Relaxed structures from a DFT study of pyridine adsorbed on Si(100)-(2×1), with one Cl on each dimer atom

They can include metastable forms and reference structures, such as a clean host or a free molecule. Learned potentials proposed many of the starting structures, and made any amorphous part.

A slab (C5Cl8H21NSi56), relaxed in r2SCAN+rVV10 with the first 32 atoms held:
91
Lattice="10.8715 0 0 0 10.8715 0 0 0 32" pbc="T T F"
H 0.805 0.805 5.004
H 6.24 0.804 5
H 1.913 1.913 5.004
H 7.35 1.914 5
H 3.523 3.523 5.004
H 8.958 3.522 5
H 4.63 4.63 5.004
H 10.068 4.632 5
H 0.804 6.24 5
H 6.241 6.241 5.004
H 7.348 7.348 5.004
H 1.914 7.35 5
H 3.522 8.958 5
H 8.959 8.959 5.004
H 4.632 10.068 5
H 10.066 10.066 5.004
Si 0 0 5.927
Si 5.436 0 5.927
Si 2.718 2.718 5.927
Si 8.154 2.718 5.927
Si 0 5.436 5.927
Si 5.436 5.436 5.927
Si 2.718 8.154 5.927
Si 8.154 8.154 5.927
Si 4.077 1.359 7.286
Si 9.513 1.359 7.286
Si 1.359 4.077 7.286
Si 6.795 4.077 7.286
Si 4.077 6.795 7.286
Si 9.513 6.795 7.286
Si 1.359 9.513 7.286
Si 6.795 9.513 7.286
Si 8.132 0.022 8.643
Si 5.458 2.696 8.643
Si 10.85 2.74 8.643
Si 8.176 5.414 8.642
Si 2.697 5.457 8.643
Si 0.022 8.132 8.643
Si 5.415 8.176 8.643
Si 2.74 10.85 8.642
Si 1.36 1.359 9.921
Si 4.079 4.077 9.922
Si 6.796 6.795 9.922
Si 9.513 9.512 9.922
Si 6.795 1.359 10.078
Si 9.512 4.077 10.076
Si 1.36 6.795 10.077
Si 4.078 9.514 10.077
Si 0.001 0.001 11.243
Si 2.72 2.717 11.242
Si 5.439 5.436 11.245
Si 8.154 8.153 11.245
Si 5.436 0 11.477
Si 8.153 2.718 11.474
Si 0 5.436 11.471
Si 2.72 8.154 11.473
Si 9.579 1.294 12.723
Si 4.011 1.425 12.727
Si 1.423 4.009 12.718
Si 6.731 4.142 12.728
Si 4.144 6.729 12.724
Si 9.449 6.859 12.724
Si 6.861 9.446 12.728
Si 1.297 9.581 12.723
Si 2.209 0.51 13.937
Si 0.499 2.22 13.939
Si 4.928 3.226 13.938
Si 3.215 4.935 13.932
Si 7.656 5.937 13.943
Si 5.942 7.646 13.94
Si 10.371 8.658 13.931
Si 8.66 10.368 13.936
Cl 2.704 0.015 15.877
Cl 0.004 2.746 15.86
Cl 5.418 2.738 15.879
Cl 2.712 5.435 15.863
Cl 8.169 5.434 15.873
Cl 5.441 8.141 15.877
Cl 0.009 8.155 15.864
Cl 8.17 10.865 15.874
H 10.077 6.315 18.309
N 0.154 4.511 18.592
C 0.14 5.845 18.602
H 1.286 2.824 18.917
C 1.293 3.91 18.942
H 1.165 7.704 18.941
C 1.237 6.623 18.956
C 2.442 4.595 19.315
C 2.412 5.983 19.323
H 3.339 4.05 19.584
H 3.291 6.553 19.601

A slab (C5Cl8H21NSi56), relaxed in r2SCAN+rVV10 with the first 32 atoms held:
91
Lattice="10.8715 0 0 0 10.8715 0 0 0 32" pbc="T T F"
H 0.805 0.805 5.004
H 6.24 0.804 5
H 1.913 1.913 5.004
H 7.35 1.914 5
H 3.523 3.523 5.004
H 8.958 3.522 5
H 4.63 4.63 5.004
H 10.068 4.632 5
H 0.804 6.24 5
H 6.241 6.241 5.004
H 7.348 7.348 5.004
H 1.914 7.35 5
H 3.522 8.958 5
H 8.959 8.959 5.004
H 4.632 10.068 5
H 10.066 10.066 5.004
Si 0 0 5.927
Si 5.436 0 5.927
Si 2.718 2.718 5.927
Si 8.154 2.718 5.927
Si 0 5.436 5.927
Si 5.436 5.436 5.927
Si 2.718 8.154 5.927
Si 8.154 8.154 5.927
Si 4.077 1.359 7.286
Si 9.513 1.359 7.286
Si 1.359 4.077 7.286
Si 6.795 4.077 7.286
Si 4.077 6.795 7.286
Si 9.513 6.795 7.286
Si 1.359 9.513 7.286
Si 6.795 9.513 7.286
Si 8.139 0.017 8.64
Si 5.447 2.707 8.65
Si 10.858 2.734 8.641
Si 2.703 5.45 8.641
Si 8.176 5.415 8.64
Si 0.025 8.128 8.641
Si 5.416 8.172 8.64
Si 2.731 10.859 8.647
Si 1.376 1.383 9.945
Si 6.803 6.801 9.923
Si 9.512 9.5 9.922
Si 4.043 4.058 9.951
Si 6.804 1.367 10.061
Si 9.534 4.09 10.062
Si 1.352 6.771 10.068
Si 4.066 9.503 10.064
Si 5.436 5.431 11.228
Si 0.006 10.869 11.226
Si 2.627 2.797 11.332
Si 8.178 8.13 11.261
Si 5.429 0.005 11.429
Si 8.183 2.728 11.447
Si 0 5.437 11.492
Si 2.703 8.131 11.461
Si 9.595 1.301 12.704
Si 4.006 1.424 12.658
Si 6.764 4.154 12.691
Si 4.152 6.733 12.723
Si 6.853 9.465 12.664
Si 1.284 9.557 12.708
Si 9.473 6.846 12.795
Si 1.3 4.106 12.985
Si 2.262 0.456 13.89
Si 5.008 3.16 13.877
Si 3.318 4.873 13.902
Si 7.628 5.952 13.947
Si 5.96 7.68 13.894
Si 10.328 8.717 13.943
Si 8.618 10.403 13.888
Si 0.53 2.114 13.986
Cl 0.14 5.355 14.758
H 2.945 7.316 15.379
N 3.023 5.27 15.699
Cl 8.055 0.019 15.814
Cl 5.58 2.625 15.803
Cl 2.852 10.802 15.82
Cl 7.869 5.482 15.944
Cl 5.543 8.234 15.857
Cl 0.02 2.231 15.997
Cl 10.755 8.496 15.962
C 2.827 6.535 16.117
H 2.947 3.246 16.157
C 2.819 4.244 16.554
C 2.477 6.816 17.42
H 2.339 7.848 17.71
C 2.449 4.462 17.86
C 2.287 5.767 18.307
H 2.282 3.611 18.505
H 1.997 5.964 19.331

A slab (C5Cl8H21NSi56), relaxed in r2SCAN+rVV10 with the first 32 atoms held:
91
Lattice="10.8715 0 0 0 10.8715 0 0 0 32" pbc="T T F"
H 0.805 0.805 5.004
H 6.24 0.804 5
H 1.913 1.913 5.004
H 7.35 1.914 5
H 3.523 3.523 5.004
H 8.958 3.522 5
H 4.63 4.63 5.004
H 10.068 4.632 5
H 0.804 6.24 5
H 6.241 6.241 5.004
H 7.348 7.348 5.004
H 1.914 7.35 5
H 3.522 8.958 5
H 8.959 8.959 5.004
H 4.632 10.068 5
H 10.066 10.066 5.004
Si 0 0 5.927
Si 5.436 0 5.927
Si 2.718 2.718 5.927
Si 8.154 2.718 5.927
Si 0 5.436 5.927
Si 5.436 5.436 5.927
Si 2.718 8.154 5.927
Si 8.154 8.154 5.927
Si 4.077 1.359 7.286
Si 9.513 1.359 7.286
Si 1.359 4.077 7.286
Si 6.795 4.077 7.286
Si 4.077 6.795 7.286
Si 9.513 6.795 7.286
Si 1.359 9.513 7.286
Si 6.795 9.513 7.286
Si 8.132 0.022 8.643
Si 5.458 2.696 8.643
Si 10.85 2.74 8.642
Si 8.176 5.414 8.642
Si 2.696 5.458 8.642
Si 0.021 8.132 8.643
Si 5.415 8.175 8.643
Si 2.74 10.849 8.642
Si 1.359 1.358 9.92
Si 4.078 4.078 9.921
Si 6.796 6.795 9.923
Si 9.511 9.512 9.922
Si 6.796 1.36 10.078
Si 9.512 4.077 10.077
Si 1.358 6.794 10.077
Si 4.078 9.513 10.076
Si 10.87 0.001 11.242
Si 2.719 2.716 11.24
Si 5.438 5.436 11.244
Si 8.154 8.153 11.246
Si 5.438 -0.001 11.473
Si 8.155 2.719 11.477
Si 10.869 5.436 11.474
Si 2.718 8.154 11.471
Si 9.579 1.293 12.727
Si 4.012 1.425 12.72
Si 1.423 4.007 12.719
Si 6.73 4.144 12.728
Si 4.144 6.731 12.721
Si 9.447 6.86 12.729
Si 6.86 9.446 12.727
Si 1.293 9.579 12.719
Si 2.221 0.498 13.934
Si 0.51 2.209 13.937
Si 4.931 3.221 13.935
Si 3.22 4.93 13.925
Si 7.647 5.944 13.942
Si 5.933 7.654 13.946
Si 10.373 8.657 13.938
Si 8.659 10.366 13.939
Cl 0.015 2.706 15.876
Cl 5.417 2.729 15.876
Cl 2.707 5.436 15.855
Cl 8.147 5.448 15.88
Cl 0.01 8.17 15.872
Cl 5.414 8.165 15.87
Cl 2.735 10.843 15.852
Cl 8.162 10.859 15.876
H 3.84 7 18.301
C 2.947 7.544 18.598
N 3.045 8.874 18.596
H 1.77 5.774 18.927
C 1.79 6.857 18.947
H 2.062 10.646 18.946
C 1.961 9.565 18.954
C 0.671 7.59 19.314
C 0.757 8.975 19.319
H 10.619 7.092 19.587
H 10.78 9.589 19.594

A slab (C5Cl8H21NSi56), relaxed in r2SCAN+rVV10 with the first 32 atoms held:
91
Lattice="10.8715 0 0 0 10.8715 0 0 0 32" pbc="T T F"
H 0.805 0.805 5.004
H 6.24 0.804 5
H 1.913 1.913 5.004
H 7.35 1.914 5
H 3.523 3.523 5.004
H 8.958 3.522 5
H 4.63 4.63 5.004
H 10.068 4.632 5
H 0.804 6.24 5
H 6.241 6.241 5.004
H 7.348 7.348 5.004
H 1.914 7.35 5
H 3.522 8.958 5
H 8.959 8.959 5.004
H 4.632 10.068 5
H 10.066 10.066 5.004
Si 0 0 5.927
Si 5.436 0 5.927
Si 2.718 2.718 5.927
Si 8.154 2.718 5.927
Si 0 5.436 5.927
Si 5.436 5.436 5.927
Si 2.718 8.154 5.927
Si 8.154 8.154 5.927
Si 4.077 1.359 7.286
Si 9.513 1.359 7.286
Si 1.359 4.077 7.286
Si 6.795 4.077 7.286
Si 4.077 6.795 7.286
Si 9.513 6.795 7.286
Si 1.359 9.513 7.286
Si 6.795 9.513 7.286
Si 8.132 0.022 8.644
Si 5.458 2.696 8.643
Si 10.85 2.74 8.643
Si 8.175 5.415 8.643
Si 2.696 5.457 8.643
Si 0.022 8.132 8.644
Si 5.414 8.176 8.644
Si 2.74 10.85 8.643
Si 1.359 1.358 9.922
Si 4.077 4.076 9.923
Si 6.796 6.795 9.924
Si 9.513 9.513 9.925
Si 6.794 1.358 10.078
Si 9.511 4.077 10.078
Si 1.359 6.795 10.078
Si 4.077 9.513 10.078
Si 0.001 0 11.246
Si 2.719 2.716 11.244
Si 5.436 5.436 11.245
Si 8.154 8.153 11.248
Si 5.436 0 11.477
Si 8.153 2.717 11.475
Si 10.87 5.436 11.474
Si 2.717 8.155 11.475
Si 9.577 1.291 12.726
Si 4.01 1.424 12.729
Si 1.424 4.01 12.721
Si 6.727 4.141 12.727
Si 4.141 6.729 12.725
Si 9.449 6.862 12.729
Si 6.86 9.447 12.729
Si 1.291 9.577 12.729
Si 2.213 0.502 13.942
Si 0.503 2.213 13.935
Si 4.927 3.225 13.941
Si 3.216 4.935 13.937
Si 7.649 5.939 13.935
Si 5.937 7.649 13.941
Si 8.659 10.366 13.942
Si 10.371 8.655 13.951
Cl 2.705 0.009 15.88
Cl 0.016 2.725 15.87
Cl 5.416 2.737 15.883
Cl 2.707 5.432 15.869
Cl 8.15 5.437 15.872
Cl 5.441 8.136 15.881
Cl 0.004 8.163 15.882
Cl 8.159 10.868 15.877
H 9.632 6.536 18.37
C 10.51 5.958 18.645
H 9.469 4.078 18.689
C 10.418 4.583 18.823
N 0.772 6.648 18.786
C 1.865 5.96 19.12
C 0.694 3.88 19.165
H 2.778 6.538 19.227
H 0.666 2.806 19.302
C 1.88 4.584 19.318
H 2.803 4.081 19.579
